Relaxed structures from a DFT study of Ni on Ag's site at the intrinsic stacking fault on (111) in Ag (Fm-3m)

They can include metastable forms and reference structures, such as a clean host or a free molecule. Learned potentials proposed many of the starting structures, and made any amorphous part.

A guest at one site (Ag131Ni), relaxed in r2SCAN:
132
Lattice="8.7081 -5.0276 0 0 10.0552 0 0 0 26.0866" pbc="T T T"
Ag 5.806 -3.353 2.369
Ag 1.451 -0.837 2.372
Ag 4.354 -0.838 2.371
Ag 7.258 -0.838 2.369
Ag 0.001 1.675 2.372
Ag 2.902 1.675 2.372
Ag 5.804 1.675 2.369
Ag 1.451 4.19 2.371
Ag 4.353 4.189 2.369
Ag 7.257 4.19 2.371
Ag 0 6.705 2.369
Ag 2.903 6.705 2.369
Ag 7.258 -4.191 4.747
Ag 2.903 -1.675 4.747
Ag 5.81 -1.678 4.743
Ag 4.353 0.837 4.747
Ag 7.257 0.838 4.74
Ag 5.801 3.349 4.743
Ag 0.002 3.352 4.747
Ag 2.901 3.352 4.747
Ag 1.451 5.87 4.743
Ag 4.354 5.866 4.74
Ag -0.001 8.381 4.747
Ag 1.451 0.838 4.751
Ag 4.359 -2.515 7.112
Ag 7.268 -2.52 7.127
Ag 0.001 0 7.128
Ag 2.902 0 7.128
Ag 5.809 -0.003 7.112
Ag 1.451 2.513 7.128
Ag 4.343 2.508 7.127
Ag 7.252 2.513 7.112
Ag 0.001 5.032 7.112
Ag 2.901 5.032 7.112
Ag 5.802 5.024 7.112
Ag 1.451 7.554 7.127
Ag 1.451 -0.803 9.53
Ag 4.365 -0.844 9.477
Ag 7.269 -0.843 9.485
Ag 0.03 1.658 9.53
Ag 2.872 1.658 9.53
Ag 5.795 1.668 9.485
Ag 8.706 1.689 9.485
Ag 1.451 4.202 9.477
Ag 4.342 4.185 9.485
Ag 7.246 4.183 9.477
Ag 2.904 6.717 9.485
Ag 5.816 6.695 9.485
Ag 7.314 -4.196 11.847
Ag 5.809 -1.678 11.846
Ag 2.88 -1.624 11.847
Ni 1.451 0.838 11.842
Ag 4.297 0.832 11.847
Ag 7.257 0.838 11.846
Ag 0.034 3.306 11.847
Ag 2.869 3.306 11.847
Ag 5.802 3.35 11.846
Ag 1.451 5.869 11.846
Ag 4.354 5.866 11.846
Ag 0.023 8.432 11.847
Ag 5.816 -3.358 14.212
Ag 1.451 -0.803 14.17
Ag 4.364 -0.844 14.22
Ag 7.267 -0.844 14.212
Ag 0.031 1.658 14.17
Ag 2.872 1.658 14.17
Ag 5.795 1.67 14.212
Ag 1.451 4.201 14.22
Ag 4.344 4.184 14.212
Ag 7.247 4.184 14.22
Ag 0 6.715 14.212
Ag 2.903 6.715 14.212
Ag 7.263 -4.185 16.58
Ag 2.896 -1.673 16.58
Ag 5.804 -1.675 16.587
Ag 1.451 0.838 16.578
Ag 4.348 0.842 16.58
Ag 7.257 0.838 16.584
Ag -0.001 3.345 16.58
Ag 2.904 3.345 16.58
Ag 5.807 3.353 16.587
Ag 1.451 5.864 16.587
Ag 4.354 5.866 16.584
Ag 0.007 8.382 16.58
Ag 4.353 -2.514 18.957
Ag 7.256 -2.513 18.959
Ag 0.001 0 18.956
Ag 2.902 0 18.956
Ag 5.805 0.001 18.957
Ag 1.451 2.513 18.956
Ag 4.355 2.514 18.959
Ag 7.258 2.514 18.957
Ag 0 5.027 18.957
Ag 2.903 5.027 18.957
Ag 5.806 5.029 18.957
Ag 1.451 7.541 18.959
Ag 5.805 -3.352 21.333
Ag 1.451 -0.838 21.332
Ag 4.353 -0.838 21.331
Ag 7.257 -0.838 21.333
Ag 0 1.676 21.332
Ag 2.903 1.676 21.332
Ag 5.806 1.676 21.333
Ag 1.451 4.189 21.331
Ag 4.354 4.19 21.333
Ag 7.257 4.19 21.331
Ag 0 6.703 21.333
Ag 2.903 6.703 21.333
Ag 7.257 -4.19 23.707
Ag 2.902 -1.675 23.707
Ag 5.806 -1.676 23.706
Ag 1.451 0.838 23.708
Ag 4.353 0.838 23.707
Ag 7.257 0.838 23.708
Ag 0 3.351 23.707
Ag 2.902 3.351 23.707
Ag 5.805 3.352 23.706
Ag 1.451 5.866 23.706
Ag 4.354 5.866 23.708
Ag 0 8.38 23.707
Ag 4.355 -2.513 26.081
Ag 7.257 -2.514 26.082
Ag 0 0 26.083
Ag 2.903 0 26.083
Ag 5.805 -0.001 26.081
Ag 1.451 2.514 26.083
Ag 4.353 2.513 26.082
Ag 7.256 2.514 26.081
Ag 0.001 5.028 26.081
Ag 2.902 5.028 26.081
Ag 5.806 5.027 26.081
Ag 1.451 7.542 26.082

A guest at one site (Ag131Ni), relaxed in r2SCAN:
132
Lattice="8.7081 -5.0276 0 0 10.0552 0 0 0 26.0866" pbc="T T T"
Ag 4.354 -2.512 -0.001
Ag 7.258 -2.515 -0.001
Ag 0 0 0.001
Ag 2.903 0.001 0.002
Ag 5.806 0 0.001
Ag 1.452 2.513 0.002
Ag 4.353 2.513 0.002
Ag 7.256 2.513 -0.001
Ag 0.001 5.027 -0.001
Ag 2.903 5.028 0.001
Ag 5.804 5.027 -0.001
Ag 1.451 7.543 -0.001
Ag 5.805 -3.352 2.37
Ag 1.451 -0.837 2.377
Ag 4.355 -0.837 2.377
Ag 7.261 -0.84 2.373
Ag 0.001 1.675 2.377
Ag 2.903 1.676 2.381
Ag 5.804 1.675 2.377
Ag 1.453 4.189 2.377
Ag 4.353 4.189 2.377
Ag 7.253 4.187 2.373
Ag 0 6.703 2.37
Ag 2.903 6.708 2.373
Ag 5.81 -1.677 4.742
Ag 7.26 0.835 4.742
Ag 8.703 3.35 4.742
Ag 1.452 5.87 4.742
Ag 4.353 5.87 4.742
Ag 7.253 5.862 4.742
Ag 2.903 -1.663 4.758
Ag 1.452 0.838 4.758
Ag 4.353 0.838 4.758
Ag 0.011 3.346 4.758
Ag 5.795 3.346 4.758
Ag 2.903 3.351 4.758
Ag 4.356 -2.501 7.116
Ag 7.267 -2.522 7.116
Ag 5.816 -0.006 7.107
Ag 7.246 2.506 7.116
Ag 0.012 5.023 7.116
Ag 2.903 5.04 7.107
Ag 5.793 5.023 7.116
Ag 8.698 5.022 7.107
Ag 1.45 7.555 7.116
Ag 2.903 0.035 7.16
Ag 1.482 2.496 7.16
Ag 4.323 2.496 7.16
Ag 5.805 -3.352 9.472
Ag 1.479 -0.789 9.473
Ag 4.327 -0.789 9.473
Ag 7.257 -0.838 9.472
Ag 0.056 1.675 9.473
Ni 2.903 1.676 9.469
Ag 5.75 1.675 9.473
Ag 1.48 4.142 9.473
Ag 4.326 4.142 9.473
Ag 7.256 4.189 9.472
Ag 0 6.703 9.472
Ag 2.903 6.704 9.472
Ag 7.267 -4.184 11.833
Ag 5.795 -1.67 11.833
Ag 8.699 -1.671 11.841
Ag 7.247 0.844 11.833
Ag 1.482 0.856 11.791
Ag 4.323 0.856 11.791
Ag 2.903 3.316 11.791
Ag 5.815 3.357 11.841
Ag 1.451 5.854 11.833
Ag 4.354 5.854 11.833
Ag 0.01 8.385 11.833
Ag 2.903 8.369 11.841
Ag 5.805 -3.352 14.21
Ag 1.451 -0.831 14.206
Ag 4.355 -0.831 14.206
Ag 7.258 -0.839 14.213
Ag 0.006 1.672 14.206
Ag 2.903 1.676 14.204
Ag 5.8 1.672 14.206
Ag 1.457 4.187 14.206
Ag 4.348 4.187 14.206
Ag 7.255 4.189 14.213
Ag 0 6.703 14.21
Ag 2.903 6.705 14.213
Ag 7.257 -4.189 16.587
Ag 2.903 -1.675 16.586
Ag 5.805 -1.676 16.587
Ag 1.452 0.838 16.586
Ag 4.353 0.838 16.586
Ag 7.256 0.838 16.587
Ag 0 3.352 16.586
Ag 2.903 3.351 16.586
Ag 5.805 3.352 16.586
Ag 1.451 5.865 16.587
Ag 4.354 5.865 16.587
Ag 0 8.379 16.587
Ag 4.354 -2.513 18.962
Ag 7.257 -2.514 18.962
Ag 0.001 0 18.961
Ag 2.903 0 18.961
Ag 5.805 0 18.961
Ag 1.451 2.514 18.961
Ag 4.354 2.514 18.961
Ag 7.256 2.514 18.962
Ag 0 5.027 18.962
Ag 2.903 5.027 18.961
Ag 5.805 5.027 18.962
Ag 1.451 7.542 18.962
Ag 5.805 -3.352 21.338
Ag 1.452 -0.838 21.337
Ag 4.354 -0.838 21.337
Ag 7.257 -0.838 21.335
Ag 0.001 1.676 21.337
Ag 2.903 1.676 21.337
Ag 5.805 1.676 21.337
Ag 1.452 4.189 21.337
Ag 4.354 4.189 21.337
Ag 7.257 4.19 21.335
Ag 0 6.703 21.338
Ag 2.903 6.703 21.335
Ag 7.257 -4.191 23.711
Ag 2.903 -1.675 23.712
Ag 5.806 -1.675 23.711
Ag 1.451 0.838 23.713
Ag 4.354 0.838 23.713
Ag 7.256 0.837 23.711
Ag 0.001 3.351 23.712
Ag 2.903 3.352 23.713
Ag 5.805 3.351 23.712
Ag 1.452 5.866 23.711
Ag 4.353 5.866 23.711
Ag -0.001 8.38 23.711

A guest at one site (Ag131Ni), relaxed in r2SCAN:
132
Lattice="8.7081 -5.0276 0 0 10.0552 0 0 0 26.0866" pbc="T T T"
Ag 4.358 -2.516 0.003
Ag 7.258 -2.514 0.006
Ag 0 0 0.01
Ag 2.902 -0.001 0.006
Ag 5.805 0 0
Ag 1.45 2.514 0.006
Ag 4.35 2.512 0.003
Ag 7.256 2.515 0.006
Ag 0 5.032 0.003
Ag 2.903 5.028 0
Ag 5.806 5.027 0.006
Ag 1.452 7.543 0.006
Ag 5.816 -3.358 2.387
Ag 1.45 -0.837 2.387
Ag 4.357 -0.841 2.372
Ag 7.258 -0.834 2.372
Ag 0 1.675 2.387
Ag 2.892 1.67 2.387
Ag 5.801 1.675 2.372
Ag 1.45 4.194 2.372
Ag 4.351 4.186 2.372
Ag 7.258 4.19 2.387
Ag 0 6.716 2.387
Ag 2.907 6.702 2.372
Ag 2.912 -1.681 4.737
Ag 5.817 -1.681 4.745
Ag 4.344 0.83 4.745
Ag 7.255 0.851 4.745
Ag 2.891 3.347 4.745
Ag 5.796 3.346 4.737
Ag 0 3.363 4.737
Ag 1.453 5.878 4.745
Ag 4.364 5.858 4.745
Ag 7.288 -4.208 4.791
Ag 1.42 0.82 4.791
Ag 0 8.415 4.791
Ag 7.285 -2.562 7.103
Ag 4.354 -2.514 7.103
Ni 0 0 7.103
Ag 2.847 0 7.103
Ag 5.805 0 7.103
Ag 1.423 2.466 7.103
Ag 4.354 2.514 7.103
Ag 7.285 2.562 7.103
Ag 0 5.028 7.103
Ag 2.903 5.028 7.103
Ag 5.861 5.028 7.103
Ag 1.424 7.59 7.103
Ag 1.42 -0.82 9.416
Ag 0 1.64 9.416
Ag 7.288 4.208 9.416
Ag 5.796 -3.346 9.468
Ag 7.255 -0.85 9.46
Ag 4.344 -0.831 9.46
Ag 2.912 1.681 9.468
Ag 5.817 1.681 9.46
Ag 1.453 4.177 9.46
Ag 4.364 4.197 9.46
Ag 0 6.693 9.468
Ag 2.891 6.709 9.46
Ag 7.258 -4.19 11.823
Ag 2.893 -1.67 11.822
Ag 5.802 -1.675 11.837
Ag 1.45 0.837 11.823
Ag 4.357 0.841 11.837
Ag 7.258 0.834 11.837
Ag 0 3.34 11.822
Ag 2.907 3.352 11.837
Ag 5.815 3.358 11.822
Ag 1.45 5.862 11.837
Ag 4.351 5.868 11.837
Ag 0 8.381 11.823
Ag 5.806 -3.352 14.215
Ag 1.45 -0.837 14.211
Ag 4.353 -0.839 14.214
Ag 7.258 -0.838 14.214
Ag 0 1.675 14.211
Ag 2.902 1.675 14.215
Ag 5.805 1.677 14.214
Ag 1.45 4.189 14.214
Ag 4.355 4.189 14.214
Ag 7.258 4.19 14.211
Ag 0 6.705 14.215
Ag 2.903 6.705 14.214
Ag 7.257 -4.19 16.591
Ag 2.902 -1.675 16.591
Ag 5.806 -1.676 16.593
Ag 1.451 0.838 16.591
Ag 4.354 0.838 16.593
Ag 7.257 0.838 16.593
Ag 0 3.351 16.591
Ag 2.902 3.352 16.593
Ag 5.806 3.352 16.591
Ag 1.452 5.866 16.593
Ag 4.354 5.865 16.593
Ag 0 8.38 16.591
Ag 4.354 -2.514 18.966
Ag 7.257 -2.514 18.967
Ag 0 0 18.967
Ag 2.902 0 18.967
Ag 5.805 0 18.968
Ag 1.451 2.513 18.967
Ag 4.354 2.514 18.966
Ag 7.257 2.514 18.967
Ag 0 5.027 18.966
Ag 2.903 5.028 18.968
Ag 5.806 5.028 18.967
Ag 1.451 7.542 18.967
Ag 5.806 -3.352 21.342
Ag 1.451 -0.838 21.342
Ag 4.354 -0.839 21.341
Ag 7.258 -0.838 21.341
Ag 0 1.676 21.342
Ag 2.902 1.676 21.342
Ag 5.805 1.677 21.341
Ag 1.45 4.19 21.341
Ag 4.354 4.189 21.341
Ag 7.257 4.19 21.342
Ag 0 6.704 21.342
Ag 2.903 6.704 21.341
Ag 7.257 -4.19 23.718
Ag 2.903 -1.676 23.717
Ag 5.807 -1.676 23.715
Ag 1.451 0.838 23.718
Ag 4.353 0.837 23.715
Ag 7.256 0.839 23.715
Ag 0 3.352 23.717
Ag 2.901 3.351 23.715
Ag 5.805 3.352 23.717
Ag 1.452 5.867 23.715
Ag 4.355 5.865 23.715
Ag 0 8.38 23.718

A guest at one site (Ag131Ni), relaxed in r2SCAN:
132
Lattice="8.7081 -5.0276 0 0 10.0552 0 0 0 26.0866" pbc="T T T"
Ag 4.355 -2.501 0.005
Ag 7.267 -2.521 0.005
Ag 7.247 2.506 0.005
Ag 0.011 5.023 0.005
Ag 5.794 5.023 0.005
Ag 1.45 7.554 0.005
Ag 2.903 0.036 0.051
Ag 1.482 2.496 0.051
Ag 4.323 2.496 0.051
Ag 5.805 -3.352 2.363
Ag 1.479 -0.79 2.363
Ag 4.326 -0.79 2.363
Ag 7.257 -0.838 2.363
Ag 0.056 1.676 2.363
Ni 2.903 1.676 2.363
Ag 5.75 1.676 2.363
Ag 1.479 4.142 2.363
Ag 4.326 4.142 2.363
Ag 7.257 4.19 2.363
Ag 0 6.703 2.363
Ag 2.903 6.703 2.363
Ag 7.267 -4.182 4.72
Ag 5.794 -1.671 4.72
Ag 8.699 -1.67 4.728
Ag 7.247 0.845 4.72
Ag 1.482 0.856 4.675
Ag 4.323 0.856 4.675
Ag 2.903 3.316 4.675
Ag 5.815 3.357 4.728
Ag 1.45 5.853 4.72
Ag 4.355 5.853 4.72
Ag 0.012 8.384 4.72
Ag 2.903 8.368 4.728
Ag 7.254 -2.511 7.094
Ag 0.011 0.006 7.078
Ag 2.903 0.001 7.078
Ag 5.795 0.006 7.078
Ag 8.704 0.001 7.094
Ag 1.452 2.513 7.078
Ag 4.353 2.513 7.078
Ag 7.26 2.517 7.094
Ag 2.903 5.015 7.078
Ag 5.81 5.029 7.094
Ag 1.453 7.537 7.094
Ag 4.353 7.537 7.094
Ag 5.805 -3.352 9.465
Ag 1.453 -0.838 9.459
Ag 4.353 -0.838 9.459
Ag 7.253 -0.836 9.462
Ag 0.001 1.677 9.459
Ag 2.903 1.676 9.456
Ag 5.804 1.677 9.459
Ag 1.451 4.188 9.459
Ag 4.354 4.188 9.459
Ag 7.261 4.192 9.462
Ag 0 6.703 9.465
Ag 2.903 6.699 9.462
Ag 7.258 -4.189 11.841
Ag 2.903 -1.676 11.838
Ag 5.804 -1.676 11.841
Ag 1.452 0.838 11.838
Ag 4.353 0.838 11.838
Ag 7.256 0.839 11.841
Ag 0 3.352 11.838
Ag 2.903 3.351 11.838
Ag 5.806 3.352 11.838
Ag 1.451 5.864 11.841
Ag 4.354 5.864 11.841
Ag 0.001 8.38 11.841
Ag 5.805 -3.352 14.224
Ag 1.452 -0.837 14.223
Ag 4.353 -0.837 14.223
Ag 7.257 -0.838 14.222
Ag 0.001 1.676 14.223
Ag 2.903 1.676 14.223
Ag 5.805 1.676 14.223
Ag 1.452 4.189 14.223
Ag 4.354 4.189 14.223
Ag 7.257 4.19 14.222
Ag 0 6.703 14.224
Ag 2.903 6.703 14.222
Ag 7.257 -4.19 16.601
Ag 2.903 -1.675 16.602
Ag 5.806 -1.675 16.601
Ag 1.451 0.838 16.602
Ag 4.354 0.838 16.602
Ag 7.256 0.837 16.601
Ag 0 3.352 16.602
Ag 2.903 3.352 16.602
Ag 5.805 3.352 16.602
Ag 1.452 5.866 16.601
Ag 4.353 5.866 16.601
Ag 0 8.38 16.601
Ag 4.354 -2.513 18.975
Ag 7.258 -2.515 18.975
Ag 0 0 18.977
Ag 2.903 0.001 18.978
Ag 5.806 0 18.977
Ag 1.452 2.513 18.978
Ag 4.353 2.513 18.978
Ag 7.256 2.513 18.975
Ag 0.001 5.027 18.975
Ag 2.903 5.028 18.977
Ag 5.804 5.027 18.975
Ag 1.451 7.543 18.975
Ag 5.805 -3.352 21.346
Ag 7.261 -0.84 21.349
Ag 7.253 4.187 21.349
Ag 0 6.703 21.346
Ag 2.903 6.708 21.349
Ag 1.451 -0.837 21.353
Ag 4.355 -0.837 21.353
Ag 0.001 1.675 21.353
Ag 2.903 1.676 21.356
Ag 5.805 1.675 21.353
Ag 1.453 4.189 21.353
Ag 4.353 4.189 21.353
Ag 2.903 -1.664 23.734
Ag 5.81 -1.677 23.718
Ag 1.452 0.839 23.734
Ag 4.353 0.839 23.734
Ag 7.26 0.835 23.718
Ag 0.011 3.346 23.734
Ag 5.795 3.346 23.734
Ag 2.903 3.351 23.734
Ag 8.704 3.351 23.718
Ag 1.453 5.87 23.718
Ag 4.353 5.87 23.718
Ag 7.254 5.862 23.718
Ag 5.815 -0.005 26.084
Ag 2.903 5.039 26.084
Ag 8.699 5.022 26.084

A guest at one site (Ag131Ni), relaxed in r2SCAN:
132
Lattice="8.7081 -5.0276 0 0 10.0552 0 0 0 26.0866" pbc="T T T"
Ag 1.42 -0.82 2.305
Ag 0 1.64 2.305
Ag 7.288 4.208 2.305
Ag 5.796 -3.346 2.358
Ag 7.255 -0.85 2.35
Ag 4.344 -0.83 2.35
Ag 2.912 1.681 2.358
Ag 5.817 1.681 2.35
Ag 1.453 4.177 2.35
Ag 4.364 4.197 2.35
Ag 0 6.692 2.358
Ag 2.891 6.709 2.35
Ag 7.258 -4.19 4.708
Ag 2.892 -1.67 4.708
Ag 5.801 -1.675 4.723
Ag 1.45 0.837 4.708
Ag 4.357 0.841 4.723
Ag 7.258 0.834 4.723
Ag 0 3.339 4.708
Ag 2.907 3.353 4.723
Ag 5.816 3.358 4.708
Ag 1.45 5.861 4.723
Ag 4.351 5.869 4.723
Ag 0 8.381 4.708
Ag 4.35 -2.512 7.093
Ag 7.256 -2.515 7.089
Ag 0 0 7.086
Ag 2.902 0.001 7.089
Ag 5.805 0 7.095
Ag 1.452 2.513 7.089
Ag 4.358 2.516 7.093
Ag 7.258 2.514 7.089
Ag 0 5.023 7.093
Ag 2.903 5.028 7.095
Ag 5.806 5.029 7.089
Ag 1.45 7.542 7.089
Ag 5.805 -3.352 9.465
Ag 1.451 -0.838 9.464
Ag 4.353 -0.837 9.467
Ag 7.256 -0.839 9.467
Ag 0 1.675 9.464
Ag 2.903 1.676 9.465
Ag 5.807 1.676 9.467
Ag 1.452 4.189 9.467
Ag 4.355 4.191 9.467
Ag 7.257 4.19 9.464
Ag 0 6.703 9.465
Ag 2.902 6.704 9.467
Ag 7.257 -4.19 11.844
Ag 2.902 -1.676 11.844
Ag 5.805 -1.677 11.845
Ag 1.451 0.838 11.844
Ag 4.354 0.839 11.845
Ag 7.258 0.838 11.845
Ag 0 3.351 11.844
Ag 2.903 3.351 11.845
Ag 5.806 3.352 11.844
Ag 1.451 5.866 11.845
Ag 4.354 5.866 11.845
Ag 0 8.38 11.844
Ag 5.806 -3.352 14.228
Ag 1.451 -0.838 14.228
Ag 4.354 -0.839 14.227
Ag 7.258 -0.838 14.227
Ag 0 1.676 14.228
Ag 2.902 1.676 14.228
Ag 5.805 1.677 14.227
Ag 1.451 4.19 14.227
Ag 4.354 4.189 14.227
Ag 7.257 4.19 14.228
Ag 0 6.704 14.228
Ag 2.903 6.704 14.227
Ag 7.257 -4.19 16.608
Ag 2.903 -1.676 16.607
Ag 5.807 -1.676 16.605
Ag 1.451 0.838 16.608
Ag 4.353 0.837 16.605
Ag 7.256 0.839 16.605
Ag 0 3.352 16.607
Ag 2.902 3.351 16.605
Ag 5.805 3.352 16.607
Ag 1.452 5.867 16.605
Ag 4.355 5.865 16.605
Ag 0 8.38 16.608
Ag 4.358 -2.516 18.979
Ag 7.258 -2.514 18.983
Ag 0 0 18.986
Ag 2.902 -0.001 18.983
Ag 5.805 0 18.976
Ag 1.45 2.514 18.983
Ag 4.35 2.512 18.979
Ag 7.256 2.515 18.983
Ag 0 5.032 18.979
Ag 2.903 5.028 18.976
Ag 5.806 5.027 18.983
Ag 1.452 7.543 18.983
Ag 4.357 -0.841 21.349
Ag 7.258 -0.834 21.349
Ag 5.801 1.675 21.349
Ag 1.45 4.194 21.349
Ag 4.351 4.186 21.349
Ag 2.907 6.702 21.349
Ag 5.816 -3.358 21.364
Ag 1.45 -0.837 21.364
Ag 0 1.675 21.364
Ag 2.892 1.67 21.364
Ag 7.258 4.19 21.364
Ag 0 6.716 21.364
Ag 2.912 -1.681 23.714
Ag 5.817 -1.681 23.722
Ag 4.344 0.83 23.722
Ag 7.255 0.85 23.722
Ag 2.891 3.347 23.722
Ag 5.796 3.346 23.714
Ag 0 3.363 23.714
Ag 1.453 5.878 23.722
Ag 4.364 5.858 23.722
Ag 7.288 -4.208 23.767
Ag 1.42 0.82 23.767
Ag 0 8.415 23.767
Ag 7.284 -2.562 26.079
Ag 4.354 -2.514 26.079
Ni 0 0 26.079
Ag 2.847 0 26.079
Ag 5.805 0 26.079
Ag 1.424 2.466 26.079
Ag 4.354 2.514 26.079
Ag 7.284 2.562 26.079
Ag 0 5.028 26.079
Ag 2.903 5.028 26.079
Ag 5.861 5.028 26.079
Ag 1.424 7.589 26.079
